Relaxed structures from a DFT study of CH3CH2C adsorbed on Co/Si-terminated CoSi(100)

They can include metastable forms and reference structures, such as a clean host or a free molecule. Learned potentials proposed many of the starting structures, and made any amorphous part.

A slab (C3Co48H5Si48), relaxed in rev-vdW-DF2 with the first 48 atoms held:
104
Lattice="12.4992 0 0 -3.1248 9.3744 0 0 0 25" pbc="T T F"
Co 0 2.219 6
Co 6.25 2.219 6
Co 3.125 5.344 6
Co 9.374 5.344 6
Co 0 8.469 6
Co 6.25 8.469 6
Si 0.983 0 6.055
Si 7.232 0 6.055
Si 4.107 3.125 6.055
Si 10.357 3.125 6.055
Si 0.983 6.25 6.055
Si 7.232 6.25 6.055
Si 4.687 0.58 6.874
Si 10.937 0.58 6.874
Co 2.468 1.562 6.929
Co 8.718 1.562 6.929
Si 1.562 3.704 6.874
Si 7.812 3.704 6.874
Co -0.657 4.687 6.929
Co 5.593 4.687 6.929
Si -1.562 6.829 6.874
Si 4.687 6.829 6.874
Co 2.468 7.812 6.929
Co 8.718 7.812 6.929
Co 4.687 2.468 8.21
Co 10.937 2.468 8.21
Co 1.562 5.593 8.21
Co 7.812 5.593 8.21
Co -1.562 8.718 8.21
Co 4.687 8.718 8.21
Si 0.58 1.562 8.264
Si 6.829 1.562 8.264
Si 3.704 4.687 8.264
Si 9.954 4.687 8.264
Si 0.58 7.812 8.264
Si 6.829 7.812 8.264
Co 5.344 0 9.139
Co 11.594 0 9.139
Si 3.125 0.983 9.084
Si 9.374 0.983 9.084
Co 2.219 3.125 9.139
Co 8.469 3.125 9.139
Si 0 4.107 9.084
Si 6.25 4.107 9.084
Co -0.906 6.25 9.139
Co 5.344 6.25 9.139
Si 3.125 7.232 9.084
Si 9.374 7.232 9.084
Co 0.018 2.213 10.445
Co 6.261 2.217 10.428
Co 3.13 5.337 10.425
Co 9.385 5.339 10.428
Co 0.021 8.466 10.411
Co 6.256 8.466 10.423
Si 7.235 0.007 10.492
Si 4.106 3.126 10.491
Si 10.365 3.13 10.517
Si 7.23 6.247 10.494
Si 0.987 6.253 10.477
Si -2.131 9.362 10.457
Si 4.695 0.577 11.299
Si 10.939 0.568 11.307
Co 2.491 1.539 11.297
Co 8.749 1.548 11.309
Si 1.55 3.7 11.334
Si 7.818 3.699 11.303
Co -0.65 4.681 11.327
Co 5.602 4.66 11.309
Si -1.569 6.829 11.28
Si 4.686 6.818 11.3
Co 2.483 7.793 11.302
Co 8.719 7.802 11.307
Co 4.719 2.491 12.616
Co 7.848 5.614 12.613
Co 1.62 5.653 12.602
Co -1.509 8.738 12.578
Co 4.726 8.74 12.607
Si 0.64 1.437 12.74
Co 11.02 2.436 12.661
Si 6.861 1.562 12.844
Si 3.711 4.653 12.832
Si 0.617 7.836 12.832
Si 6.839 7.78 12.835
Si 9.99 4.695 12.885
Co 2.201 3.054 13.445
Co 8.463 3.084 13.411
Co 5.318 6.188 13.404
Co -0.962 6.329 13.418
Co 2.225 9.335 13.399
Si 3.229 0.938 13.483
Si 9.425 0.946 13.46
Si 6.344 4.069 13.468
Si 3.218 7.203 13.469
Si 9.434 7.199 13.456
Co 8.422 9.282 13.454
Si 0.051 4.379 13.553
C 0.183 2.658 14.138
H 11.596 0.225 15.299
H 0.893 0.281 15.611
C -0.079 2.249 15.584
C -0.067 0.751 15.857
H 11.446 2.667 15.895
H 0.68 2.728 16.23
H 12.195 0.53 16.91

A slab (C3Co48H5Si48), relaxed in rev-vdW-DF2 with the first 48 atoms held:
104
Lattice="12.4992 0 0 -3.1248 9.3744 0 0 0 25" pbc="T T F"
Co 0 2.219 6
Co 6.25 2.219 6
Co 3.125 5.344 6
Co 9.374 5.344 6
Co 0 8.469 6
Co 6.25 8.469 6
Si 0.983 0 6.055
Si 7.232 0 6.055
Si 4.107 3.125 6.055
Si 10.357 3.125 6.055
Si 0.983 6.25 6.055
Si 7.232 6.25 6.055
Si 4.687 0.58 6.874
Si 10.937 0.58 6.874
Co 2.468 1.562 6.929
Co 8.718 1.562 6.929
Si 1.562 3.704 6.874
Si 7.812 3.704 6.874
Co -0.657 4.687 6.929
Co 5.593 4.687 6.929
Si -1.562 6.829 6.874
Si 4.687 6.829 6.874
Co 2.468 7.812 6.929
Co 8.718 7.812 6.929
Co 4.687 2.468 8.21
Co 10.937 2.468 8.21
Co 1.562 5.593 8.21
Co 7.812 5.593 8.21
Co -1.562 8.718 8.21
Co 4.687 8.718 8.21
Si 0.58 1.562 8.264
Si 6.829 1.562 8.264
Si 3.704 4.687 8.264
Si 9.954 4.687 8.264
Si 0.58 7.812 8.264
Si 6.829 7.812 8.264
Co 5.344 0 9.139
Co 11.594 0 9.139
Si 3.125 0.983 9.084
Si 9.374 0.983 9.084
Co 2.219 3.125 9.139
Co 8.469 3.125 9.139
Si 0 4.107 9.084
Si 6.25 4.107 9.084
Co -0.906 6.25 9.139
Co 5.344 6.25 9.139
Si 3.125 7.232 9.084
Si 9.374 7.232 9.084
Co 0.018 2.214 10.444
Co 6.262 2.218 10.428
Co 3.129 5.338 10.424
Co 9.385 5.333 10.427
Co 0.017 8.466 10.414
Co 6.255 8.467 10.422
Si 7.235 0.009 10.494
Si 4.107 3.127 10.491
Si 10.365 3.128 10.521
Si 7.229 6.245 10.491
Si 0.984 6.253 10.48
Si -2.132 9.359 10.461
Si 4.697 0.577 11.299
Si 10.935 0.567 11.301
Co 2.494 1.54 11.295
Co 8.751 1.546 11.316
Si 1.55 3.703 11.332
Si 7.819 3.699 11.304
Co -0.65 4.683 11.331
Co 5.603 4.66 11.308
Si -1.577 6.83 11.286
Si 4.685 6.818 11.3
Co 2.48 7.792 11.302
Co 8.724 7.79 11.288
Co 4.724 2.491 12.613
Co 7.85 5.619 12.609
Co 1.617 5.652 12.604
Co -1.516 8.743 12.594
Co 4.723 8.738 12.605
Si 0.642 1.442 12.726
Co 11.02 2.439 12.663
Si 6.864 1.559 12.845
Si 3.714 4.656 12.832
Si 0.614 7.833 12.832
Si 6.843 7.785 12.835
Si 9.986 4.701 12.884
Co 2.208 3.058 13.437
Co 8.463 3.087 13.41
Co 5.321 6.188 13.401
Co -0.97 6.331 13.423
Co 2.224 9.334 13.398
Co 8.407 9.301 13.419
Si 3.23 0.938 13.479
Si 9.433 0.942 13.485
Si 6.347 4.072 13.467
Si 3.217 7.202 13.47
Si 9.424 7.224 13.473
Si 0.042 4.381 13.565
C 0.194 2.652 14.127
H 0.173 1.077 15.611
C 0.039 2.177 15.565
H 11.51 2.379 15.912
H 2.082 2.673 16.149
C 1.049 2.849 16.5
H 0.887 3.938 16.538
H 0.969 2.453 17.523

A slab (C3Co48H5Si48), relaxed in rev-vdW-DF2 with the first 48 atoms held:
104
Lattice="12.4992 0 0 -3.1248 9.3744 0 0 0 25" pbc="T T F"
Co 0 2.219 6
Co 6.25 2.219 6
Co 3.125 5.344 6
Co 9.374 5.344 6
Co 0 8.469 6
Co 6.25 8.469 6
Si 0.983 0 6.055
Si 7.232 0 6.055
Si 4.107 3.125 6.055
Si 10.357 3.125 6.055
Si 0.983 6.25 6.055
Si 7.232 6.25 6.055
Si 4.687 0.58 6.874
Si 10.937 0.58 6.874
Co 2.468 1.562 6.929
Co 8.718 1.562 6.929
Si 1.562 3.704 6.874
Si 7.812 3.704 6.874
Co -0.657 4.687 6.929
Co 5.593 4.687 6.929
Si -1.562 6.829 6.874
Si 4.687 6.829 6.874
Co 2.468 7.812 6.929
Co 8.718 7.812 6.929
Co 4.687 2.468 8.21
Co 10.937 2.468 8.21
Co 1.562 5.593 8.21
Co 7.812 5.593 8.21
Co -1.562 8.718 8.21
Co 4.687 8.718 8.21
Si 0.58 1.562 8.264
Si 6.829 1.562 8.264
Si 3.704 4.687 8.264
Si 9.954 4.687 8.264
Si 0.58 7.812 8.264
Si 6.829 7.812 8.264
Co 5.344 0 9.139
Co 11.594 0 9.139
Si 3.125 0.983 9.084
Si 9.374 0.983 9.084
Co 2.219 3.125 9.139
Co 8.469 3.125 9.139
Si 0 4.107 9.084
Si 6.25 4.107 9.084
Co -0.906 6.25 9.139
Co 5.344 6.25 9.139
Si 3.125 7.232 9.084
Si 9.374 7.232 9.084
Co 0.003 2.217 10.432
Co 6.265 2.217 10.429
Co 3.135 5.344 10.423
Co 9.386 5.337 10.428
Co 0.011 8.464 10.424
Co 6.262 8.472 10.416
Si 0.98 -0.001 10.493
Si 7.233 0.005 10.496
Si 4.11 3.13 10.488
Si 10.354 3.109 10.52
Si 0.98 6.253 10.495
Si 7.234 6.252 10.488
Si 4.689 0.571 11.302
Si 10.935 0.578 11.311
Co 2.495 1.539 11.295
Co 8.747 1.541 11.339
Si 1.569 3.703 11.3
Si 7.816 3.707 11.3
Co -0.644 4.65 11.325
Co 5.611 4.669 11.306
Si -1.564 6.821 11.305
Si 4.695 6.817 11.299
Co 2.488 7.791 11.312
Co 8.727 7.798 11.299
Co 4.722 2.501 12.604
Co 1.609 5.621 12.608
Co 7.859 5.642 12.61
Co -1.517 8.741 12.611
Co 4.721 8.718 12.616
Co 11.005 2.446 12.732
Si 0.673 1.558 12.798
Si 6.822 1.581 12.825
Si 3.74 4.687 12.842
Si 9.982 4.689 12.824
Si 0.61 7.804 12.845
Si 6.884 7.805 12.839
Co 11.628 0.023 13.436
Co 2.225 3.088 13.407
Co 8.427 3.124 13.396
Co -0.916 6.206 13.404
Co 5.34 6.211 13.409
Co 2.207 9.331 13.406
Si 9.214 0.912 13.537
Si 3.22 0.957 13.481
Si 0.108 4.078 13.486
Si 6.334 4.096 13.472
Si 3.208 7.193 13.476
Si 9.458 7.224 13.489
C 10.754 1.363 14.438
C 11.012 1.792 15.85
H 10.414 3.889 15.751
H -0.413 2.041 15.958
H 9.092 2.769 16.178
C 10.166 2.981 16.322
H 10.828 0.928 16.513
H 10.336 3.189 17.388

A slab (C3Co48H5Si48), relaxed in rev-vdW-DF2 with the first 48 atoms held:
104
Lattice="12.4992 0 0 -3.1248 9.3744 0 0 0 25" pbc="T T F"
Co 0 2.219 6
Co 6.25 2.219 6
Co 3.125 5.344 6
Co 9.374 5.344 6
Co 0 8.469 6
Co 6.25 8.469 6
Si 0.983 0 6.055
Si 7.232 0 6.055
Si 4.107 3.125 6.055
Si 10.357 3.125 6.055
Si 0.983 6.25 6.055
Si 7.232 6.25 6.055
Si 4.687 0.58 6.874
Si 10.937 0.58 6.874
Co 2.468 1.562 6.929
Co 8.718 1.562 6.929
Si 1.562 3.704 6.874
Si 7.812 3.704 6.874
Co -0.657 4.687 6.929
Co 5.593 4.687 6.929
Si -1.562 6.829 6.874
Si 4.687 6.829 6.874
Co 2.468 7.812 6.929
Co 8.718 7.812 6.929
Co 4.687 2.468 8.21
Co 10.937 2.468 8.21
Co 1.562 5.593 8.21
Co 7.812 5.593 8.21
Co -1.562 8.718 8.21
Co 4.687 8.718 8.21
Si 0.58 1.562 8.264
Si 6.829 1.562 8.264
Si 3.704 4.687 8.264
Si 9.954 4.687 8.264
Si 0.58 7.812 8.264
Si 6.829 7.812 8.264
Co 5.344 0 9.139
Co 11.594 0 9.139
Si 3.125 0.983 9.084
Si 9.374 0.983 9.084
Co 2.219 3.125 9.139
Co 8.469 3.125 9.139
Si 0 4.107 9.084
Si 6.25 4.107 9.084
Co -0.906 6.25 9.139
Co 5.344 6.25 9.139
Si 3.125 7.232 9.084
Si 9.374 7.232 9.084
Co 0.017 2.216 10.415
Co 6.256 2.218 10.423
Co 3.137 5.343 10.428
Co 9.393 5.339 10.443
Co 0.004 8.463 10.424
Co 6.261 8.458 10.427
Si 0.984 0.003 10.48
Si 4.11 3.133 10.494
Si 10.368 3.109 10.461
Si 0.982 6.252 10.492
Si 7.24 6.253 10.52
Si 4.105 9.371 10.492
Si 4.686 0.568 11.3
Si 10.922 0.581 11.286
Co 2.481 1.542 11.301
Co 8.725 1.542 11.289
Si 1.572 3.702 11.299
Si 7.811 3.692 11.302
Co -0.63 4.664 11.295
Co 5.625 4.671 11.316
Si -1.575 6.828 11.331
Si 4.694 6.824 11.304
Co 2.478 7.785 11.309
Co 8.726 7.807 11.331
Co 4.725 2.487 12.605
Co 10.984 2.494 12.594
Co 1.598 5.617 12.616
Co 4.726 8.745 12.609
Co -1.506 8.776 12.605
Si 10.014 4.567 12.722
Co 7.894 5.566 12.66
Si 6.845 1.537 12.839
Si 0.615 1.583 12.832
Si 3.739 4.684 12.846
Si 0.59 7.782 12.836
Si 6.861 7.826 12.879
Co 11.531 0.079 13.421
Co 2.225 3.084 13.397
Co 8.409 3.052 13.424
Co -0.919 6.184 13.435
Co 5.34 6.211 13.409
Co 2.198 9.313 13.401
Si 3.218 0.952 13.469
Si 9.425 0.973 13.474
Si 0.106 4.061 13.479
Si 6.309 4.066 13.482
Si 3.224 7.197 13.469
Si 9.42 7.501 13.565
C 9.58 5.772 14.131
H 9.237 4.177 15.556
C 9.421 5.273 15.564
H 7.344 5.845 15.877
H 10.39 5.397 16.084
C 8.326 5.976 16.36
H 8.52 7.059 16.424
H 8.266 5.577 17.382
